Hexagonal KLaCdF6 from first principles

KLaCdF6 was modelled from NaLaCdF6 (P3; itself a constructed crystal) by replacing Na by K.

VASP relaxed the cell in PBEsol, with PBE PAW potentials (F, K_sv, Cd, La), a 520 eV cutoff, Gaussian smearing of 0.02 eV, at least 30 steps in each loop of a response to a field. That geometry also served for the hybrid HSE06 (Quantum ESPRESSO). A copy was also relaxed with the machine-learned potential PET-MAD-S 1.6.

Computing times, on virtual CPUs of a shared Intel Xeon server
Method | k-points | One run
PBEsol (VASP) | 5×5×7 | not given
r2SCAN (VASP) | 5×5×7 | not given
TM (VASP) | 5×5×7 | not given
r2SCANh (VASP) | 3×3×4 | not given
HSE06 (Quantum ESPRESSO) | 3×3×4 | 8.5 min on 16 CPUs
HSE06+BSE (VASP) | 4×4×5 | not given
PET-MAD-S 1.6 | n/a | under 1 s on 1 CPU
One run is the wall time to compute the 9-atom cell from scratch, at fixed geometry with those k-points, plus any analysis of its bands, orbitals and charges, which differs between methods. The time of a method with +BSE in its name includes its semilocal bands and screening, but not the run whose gap it borrows.

A machine-learned potential finds that this structure, once disturbed, distorts and gains at least 10 meV per atom.

Property | PBEsol | HSE06 | PET-MAD-S 1.6
Band gap (eV) | 4.97 | 7.09 | n/a
Formation energy (eV/atom) | −3.189 | n/a | −3.506
Volume per atom (Å³) | 13.94 | n/a | 14.01
Bulk modulus (GPa) | 83 | n/a | 82
Harmonic-mean electron mass (m_e) | 0.635 | n/a | n/a

In PBEsol the gap is indirect; the valence edge is mainly F p.

At 0 K, PBEsol finds a vibration that is very soft or unstable, though r2SCAN in the program VASP finds no imaginary vibration at the zone centre.

data_KLaCdF6
_symmetry_space_group_name_H-M 'P-6'
_symmetry_Int_Tables_number 174
_cell_length_a 6.231
_cell_length_b 6.231
_cell_length_c 3.731
_cell_angle_alpha 90
_cell_angle_beta 90
_cell_angle_gamma 120
loop_
_atom_site_label
_atom_site_fract_x
_atom_site_fract_y
_atom_site_fract_z
F1 0.0721 0.4281 0.5
F2 0.3755 0.2954 0
K1 0 0 0.5
Cd1 0.6667 0.3333 0.5
La1 0.3333 0.6667 0